Relaxed structures: Fm-3m Ag(111) on F-43m ZnSe(111)A

7 cells of Ag(111) on 4 of ZnSe(111)A, with [3-1-2] along [10-1]; the film is strained by +4.5% and +4.5% in the plane and −3.5% along its normal. The learned potential PET-MAD placed the film on the substrate, for up to three pairs of terminations. DFT then relaxed up to 6 Å on each side of the interface, with the rest of the substrate held and the rest of the film rigid, and the same atoms of each slab alone.

The interface (Ag35Se28Zn28), relaxed in r2SCAN+rVV10:
91
Lattice="7.9828 0 0 -3.9914 6.9133 0 0 0 46.08" pbc="T T F"
Zn 5.972 1.14 6.945
Se -1.987 5.759 7.611
Se -0.062 2.266 7.71
Se 4.044 2.282 7.738
Se 2.007 5.814 7.743
Zn 1.977 3.442 8.476
Zn -1.993 3.614 8.66
Zn -3.844 6.835 8.661
Zn -0.131 6.833 8.664
Se 1.993 3.455 10.955
Se -1.996 3.461 11.085
Se -3.987 6.91 11.087
Se -0.004 6.912 11.09
Zn 1.996 1.152 11.859
Zn 5.987 1.152 11.859
Zn 0 4.609 11.859
Zn 3.991 4.609 11.859
Se 1.996 1.152 14.303
Se 5.987 1.152 14.303
Se 0 4.609 14.303
Se 3.991 4.609 14.303
Zn 0 2.304 15.118
Zn 3.991 2.304 15.118
Zn -1.996 5.761 15.118
Zn 1.996 5.761 15.118
Se 0 2.304 17.562
Se 3.991 2.304 17.562
Se -1.996 5.761 17.562
Se 1.996 5.761 17.562
Zn 0 0 18.377
Zn 3.991 0 18.377
Zn -1.996 3.457 18.377
Zn 1.996 3.457 18.377
Se 0 0 20.821
Se 3.991 0 20.821
Se -1.996 3.457 20.821
Se 1.996 3.457 20.821
Zn 1.996 1.152 21.636
Zn 5.987 1.152 21.636
Zn 0 4.609 21.636
Zn 3.991 4.609 21.636
Se 1.989 1.135 24.069
Se 6.003 1.161 24.069
Se -0.009 4.609 24.083
Se 3.974 4.618 24.069
Zn 3.988 2.302 24.816
Zn 0.018 2.313 24.917
Zn -2.006 5.745 24.917
Zn 1.975 5.774 24.899
Se 3.996 2.28 27.273
Se 2.152 5.869 27.333
Se 0.036 2.136 27.356
Se -2.179 5.832 27.357
Zn -1.887 3.481 27.864
Zn 1.942 3.538 27.869
Zn -0.021 6.756 27.878
Ag -3.893 6.87 29.988
Ag 5.801 1.971 30.144
Ag 0.652 2.915 30.133
Ag 3.509 3.905 30.123
Ag -1.597 4.938 30.125
Ag 1.244 5.871 30.108
Ag 2.965 0.968 30.151
Ag 6.421 0.287 32.331
Ag 1.219 1.256 32.344
Ag 4.649 5.271 32.332
Ag 4.103 2.273 32.39
Ag -1.045 3.285 32.364
Ag 1.821 4.224 32.355
Ag -0.436 6.229 32.364
Ag 4.67 0.62 34.612
Ag -0.462 1.607 34.612
Ag 2.389 2.595 34.612
Ag 5.24 3.583 34.612
Ag 0.108 4.57 34.612
Ag 2.959 5.558 34.612
Ag -2.173 6.546 34.612
Ag 2.962 0.949 36.88
Ag 5.813 1.936 36.88
Ag 0.681 2.924 36.88
Ag 3.532 3.911 36.88
Ag -1.6 4.899 36.88
Ag 1.251 5.887 36.88
Ag -3.88 6.874 36.88
Ag 6.382 0.291 39.143
Ag 1.25 1.278 39.143
Ag 4.101 2.266 39.143
Ag -1.031 3.253 39.143
Ag 1.82 4.241 39.143
Ag 4.671 5.229 39.143
Ag -0.461 6.216 39.143

The strained slab of Fm-3m Ag(111) alone (Ag35), relaxed in r2SCAN+rVV10:
35
Lattice="7.9828 0 0 -3.9914 6.9133 0 0 0 22.4" pbc="T T F"
Ag 2.95 0.957 6.673
Ag 5.801 1.946 6.673
Ag 0.67 2.933 6.673
Ag 3.52 3.921 6.674
Ag -1.611 4.911 6.673
Ag 1.241 5.897 6.673
Ag -3.892 6.884 6.673
Ag 6.374 0.3 8.932
Ag 1.242 1.287 8.931
Ag 4.092 2.277 8.932
Ag -1.04 3.263 8.932
Ag 1.811 4.25 8.932
Ag 4.664 5.237 8.932
Ag -0.47 6.227 8.932
Ag 4.661 0.628 11.196
Ag -0.47 1.616 11.196
Ag 2.381 2.603 11.196
Ag 5.232 3.591 11.196
Ag 0.1 4.579 11.196
Ag 2.951 5.566 11.196
Ag -2.181 6.554 11.196
Ag 2.954 0.957 13.463
Ag 5.805 1.944 13.463
Ag 0.673 2.932 13.463
Ag 3.524 3.92 13.463
Ag -1.608 4.907 13.463
Ag 1.243 5.895 13.463
Ag -3.889 6.882 13.463
Ag 6.373 0.299 15.727
Ag 1.241 1.286 15.727
Ag 4.093 2.274 15.727
Ag -1.039 3.262 15.727
Ag 1.812 4.249 15.727
Ag 4.663 5.237 15.727
Ag -0.469 6.224 15.727

The interface (Ag35Se28Zn28), relaxed in r2SCAN+rVV10:
91
Lattice="7.9828 0 0 -3.9914 6.9133 0 0 0 46.08" pbc="T T F"
Se 3.997 2.266 6.878
Se -1.95 5.787 6.884
Se 1.966 5.786 6.88
Zn 4 0.006 7.858
Zn 2.423 3.704 7.906
Zn 5.571 3.703 7.907
Zn 3.998 6.431 7.906
Se 0.004 0.018 10.281
Se 3.994 0.002 10.307
Se 1.983 3.449 10.28
Se -1.98 3.45 10.284
Zn 2.017 1.144 11.104
Zn 5.972 1.144 11.103
Zn 0.002 4.631 11.103
Zn 3.991 4.611 11.113
Se 1.996 1.152 13.55
Se 5.987 1.152 13.55
Se 0 4.609 13.55
Se 3.991 4.609 13.55
Zn 0 2.304 14.365
Zn 3.991 2.304 14.365
Zn -1.996 5.761 14.365
Zn 1.996 5.761 14.365
Se 0 2.304 16.809
Se 3.991 2.304 16.809
Se -1.996 5.761 16.809
Se 1.996 5.761 16.809
Zn 0 0 17.623
Zn 3.991 0 17.623
Zn -1.996 3.457 17.623
Zn 1.996 3.457 17.623
Se 0 0 20.068
Se 3.991 0 20.068
Se -1.996 3.457 20.068
Se 1.996 3.457 20.068
Zn 1.996 1.152 20.883
Zn 5.987 1.152 20.883
Zn 0 4.609 20.883
Zn 3.991 4.609 20.883
Se 1.996 1.152 23.327
Se 5.987 1.152 23.327
Se 0 4.609 23.327
Se 3.991 4.609 23.327
Zn 4.013 2.294 24.148
Zn -1.994 5.761 24.095
Zn -0.015 2.29 24.151
Zn 1.996 5.781 24.152
Se -0.052 2.208 26.593
Se 4.075 2.307 26.584
Se -2.014 5.77 26.559
Se 1.924 5.83 26.595
Zn 1.983 3.449 27.005
Zn 3.9 0.05 27.633
Zn -1.914 3.496 27.597
Zn 3.952 6.801 27.658
Se 1.987 3.388 29.424
Ag -2.061 5.74 29.423
Ag 5.229 2.73 30.049
Ag 1.059 6.616 30.048
Ag -0.245 1.04 30.064
Ag 2.858 1.171 30.155
Ag -0.334 3.929 30.164
Ag 3.472 5.25 30.181
Ag 1.378 0.498 32.426
Ag 2.009 3.5 32.364
Ag 4.956 4.474 32.406
Ag -0.307 5.573 32.407
Ag 4.33 1.516 32.47
Ag -0.864 2.464 32.458
Ag 2.582 6.481 32.472
Ag 3.161 0.208 34.689
Ag 6.012 1.195 34.689
Ag 0.88 2.183 34.689
Ag 3.731 3.171 34.689
Ag -1.401 4.158 34.689
Ag 1.45 5.146 34.689
Ag 4.301 6.133 34.689
Ag -0.259 0.863 36.956
Ag 2.592 1.851 36.956
Ag 5.443 2.838 36.956
Ag 0.311 3.826 36.956
Ag 3.162 4.814 36.956
Ag -1.97 5.801 36.956
Ag 0.881 6.789 36.956
Ag 1.451 0.536 39.219
Ag 4.302 1.523 39.219
Ag -0.83 2.511 39.219
Ag 2.021 3.499 39.219
Ag 4.872 4.486 39.219
Ag -0.26 5.474 39.219
Ag 2.591 6.462 39.219
